Relaxed structures: K2MgCoH6

Hydrostatic pressure was applied to K2MgCoH6. The atoms and the lattice relaxed at each pressure.

K2MgCoH6 (P-3m1), relaxed in GAM (VASP):
{"group": "P-3m1", "cell": {"a": 5.886, "c": 4.862}, "sites": [["Co", "1a", 0, 0, 0], ["H", "6i", 0.1313, 0.2626, 0.1993], ["K", "2d", "1/3", "2/3", 0.8121], ["Mg", "1b", 0, 0, 0.5]]}

K2MgCoH6 (P-3m1), relaxed in r2SCAN+rVV10 (our DFT code):
{"group": "P-3m1", "cell": {"a": 5.715, "c": 4.806}, "sites": [["Co", "1a", 0, 0, 0], ["H", "6i", 0.1332, 0.2663, 0.192], ["K", "2d", "1/3", "2/3", 0.8093], ["Mg", "1b", 0, 0, 0.5]]}

K2MgCoH6 (P-3m1), at 2.5 GPa, relaxed in r2SCAN (our DFT code):
{"group": "P-3m1", "cell": {"a": 5.553, "c": 4.734}, "sites": [["Co", "1a", 0, 0, 0], ["H", "6i", 0.1372, 0.2744, 0.194], ["K", "2d", "1/3", "2/3", 0.7963], ["Mg", "1b", 0, 0, 0.5]]}

K2MgCoH6 (P-3m1), at 2.5 GPa, relaxed in PBEsol (our DFT code):
{"group": "P-3m1", "cell": {"a": 5.504, "c": 4.735}, "sites": [["Co", "1a", 0, 0, 0], ["H", "6i", 0.1388, 0.2777, 0.8114], ["K", "2d", "1/3", "2/3", 0.2068], ["Mg", "1b", 0, 0, 0.5]]}

K2MgCoH6 (P-3m1), at 2.5 GPa, relaxed in GAM (VASP):
{"group": "P-3m1", "cell": {"a": 5.64, "c": 4.771}, "sites": [["Co", "1a", 0, 0, 0], ["H", "6i", 0.1372, 0.2744, 0.7985], ["K", "2d", "1/3", "2/3", 0.205], ["Mg", "1b", 0, 0, 0.5]]}

K2MgCoH6 (P-3m1), at 2.5 GPa, relaxed in r2SCAN+rVV10 (our DFT code):
{"group": "P-3m1", "cell": {"a": 5.51, "c": 4.722}, "sites": [["Co", "1a", 0, 0, 0], ["H", "6i", 0.1385, 0.277, 0.1941], ["K", "2d", "1/3", "2/3", 0.7932], ["Mg", "1b", 0, 0, 0.5]]}

K2MgCoH6 (P-3m1), at 2.5 GPa, relaxed in HSE06 (our DFT code):
{"group": "P-3m1", "cell": {"a": 5.587, "c": 4.76}, "sites": [["Co", "1a", 0, 0, 0], ["H", "6i", 0.1353, 0.2705, 0.8076], ["K", "2d", "1/3", "2/3", 0.1979], ["Mg", "1b", 0, 0, 0.5]]}

K2MgCoH6 (P-3m1), at 5 GPa, relaxed in r2SCAN (our DFT code):
{"group": "P-3m1", "cell": {"a": 5.4, "c": 4.668}, "sites": [["Co", "1a", 0, 0, 0], ["H", "6i", 0.1414, 0.2828, 0.8044], ["K", "2d", "1/3", "2/3", 0.2158], ["Mg", "1b", 0, 0, 0.5]]}

K2MgCoH6 (P-3m1), at 5 GPa, relaxed in PBEsol (our DFT code):
{"group": "P-3m1", "cell": {"a": 5.347, "c": 4.666}, "sites": [["Co", "1a", 0, 0, 0], ["H", "6i", 0.1433, 0.2867, 0.19], ["K", "2d", "1/3", "2/3", 0.7802], ["Mg", "1b", 0, 0, 0.5]]}

K2MgCoH6 (P-3m1), at 5 GPa, relaxed in GAM (VASP):
{"group": "P-3m1", "cell": {"a": 5.475, "c": 4.7}, "sites": [["Co", "1a", 0, 0, 0], ["H", "6i", 0.1415, 0.283, 0.2028], ["K", "2d", "1/3", "2/3", 0.7833], ["Mg", "1b", 0, 0, 0.5]]}

K2MgCoH6 (P-3m1), at 5 GPa, relaxed in r2SCAN+rVV10 (our DFT code):
{"group": "P-3m1", "cell": {"a": 5.365, "c": 4.656}, "sites": [["Co", "1a", 0, 0, 0], ["H", "6i", 0.1425, 0.2851, 0.8044], ["K", "2d", "1/3", "2/3", 0.2185], ["Mg", "1b", 0, 0, 0.5]]}

K2MgCoH6 (P-3m1), at 5 GPa, relaxed in HSE06 (our DFT code):
{"group": "P-3m1", "cell": {"a": 5.422, "c": 4.692}, "sites": [["Co", "1a", 0, 0, 0], ["H", "6i", 0.1397, 0.2794, 0.8058], ["K", "2d", "1/3", "2/3", 0.2106], ["Mg", "1b", 0, 0, 0.5]]}

K2MgCoH6 (P-3m1), at 7.5 GPa, relaxed in r2SCAN (our DFT code):
{"group": "P-3m1", "cell": {"a": 5.282, "c": 4.612}, "sites": [["Co", "1a", 0, 0, 0], ["H", "6i", 0.1448, 0.2895, 0.1967], ["K", "2d", "1/3", "2/3", 0.7747], ["Mg", "1b", 0, 0, 0.5]]}

K2MgCoH6 (P-3m1), at 7.5 GPa, relaxed in PBEsol (our DFT code):
{"group": "P-3m1", "cell": {"a": 5.227, "c": 4.61}, "sites": [["Co", "1a", 0, 0, 0], ["H", "6i", 0.147, 0.2941, 0.8089], ["K", "2d", "1/3", "2/3", 0.2299], ["Mg", "1b", 0, 0, 0.5]]}

K2MgCoH6 (P-3m1), at 7.5 GPa, relaxed in GAM (VASP):
{"group": "P-3m1", "cell": {"a": 5.348, "c": 4.641}, "sites": [["Co", "1a", 0, 0, 0], ["H", "6i", 0.1451, 0.2902, 0.7963], ["K", "2d", "1/3", "2/3", 0.227], ["Mg", "1b", 0, 0, 0.5]]}

K2MgCoH6 (P-3m1), at 7.5 GPa, relaxed in r2SCAN+rVV10 (our DFT code):
{"group": "P-3m1", "cell": {"a": 5.252, "c": 4.601}, "sites": [["Co", "1a", 0, 0, 0], ["H", "6i", 0.1459, 0.2917, 0.1966], ["K", "2d", "1/3", "2/3", 0.7722], ["Mg", "1b", 0, 0, 0.5]]}

K2MgCoH6 (P-3m1), at 7.5 GPa, relaxed in HSE06 (our DFT code):
{"group": "P-3m1", "cell": {"a": 5.298, "c": 4.635}, "sites": [["Co", "1a", 0, 0, 0], ["H", "6i", 0.1433, 0.2866, 0.1955], ["K", "2d", "1/3", "2/3", 0.7797], ["Mg", "1b", 0, 0, 0.5]]}

K2MgCoH6 (P-3m1), at 10 GPa, relaxed in r2SCAN (our DFT code):
{"group": "P-3m1", "cell": {"a": 5.186, "c": 4.564}, "sites": [["Co", "1a", 0, 0, 0], ["H", "6i", 0.1477, 0.2953, 0.8026], ["K", "2d", "1/3", "2/3", 0.2332], ["Mg", "1b", 0, 0, 0.5]]}

K2MgCoH6 (P-3m1), at 10 GPa, relaxed in PBEsol (our DFT code):
{"group": "P-3m1", "cell": {"a": 5.129, "c": 4.561}, "sites": [["Co", "1a", 0, 0, 0], ["H", "6i", 0.1502, 0.3004, 0.8082], ["K", "2d", "1/3", "2/3", 0.2386], ["Mg", "1b", 0, 0, 0.5]]}

K2MgCoH6 (P-3m1), at 10 GPa, relaxed in GAM (VASP):
{"group": "P-3m1", "cell": {"a": 5.247, "c": 4.591}, "sites": [["Co", "1a", 0, 0, 0], ["H", "6i", 0.148, 0.296, 0.7956], ["K", "2d", "1/3", "2/3", 0.2338], ["Mg", "1b", 0, 0, 0.5]]}

K2MgCoH6 (P-3m1), at 10 GPa, relaxed in r2SCAN+rVV10 (our DFT code):
{"group": "P-3m1", "cell": {"a": 5.159, "c": 4.554}, "sites": [["Co", "1a", 0, 0, 0], ["H", "6i", 0.1487, 0.2974, 0.1973], ["K", "2d", "1/3", "2/3", 0.7646], ["Mg", "1b", 0, 0, 0.5]]}

K2MgCoH6 (P-3m1), at 10 GPa, relaxed in HSE06 (our DFT code):
{"group": "P-3m1", "cell": {"a": 5.197, "c": 4.586}, "sites": [["Co", "1a", 0, 0, 0], ["H", "6i", 0.1463, 0.2927, 0.1965], ["K", "2d", "1/3", "2/3", 0.7718], ["Mg", "1b", 0, 0, 0.5]]}
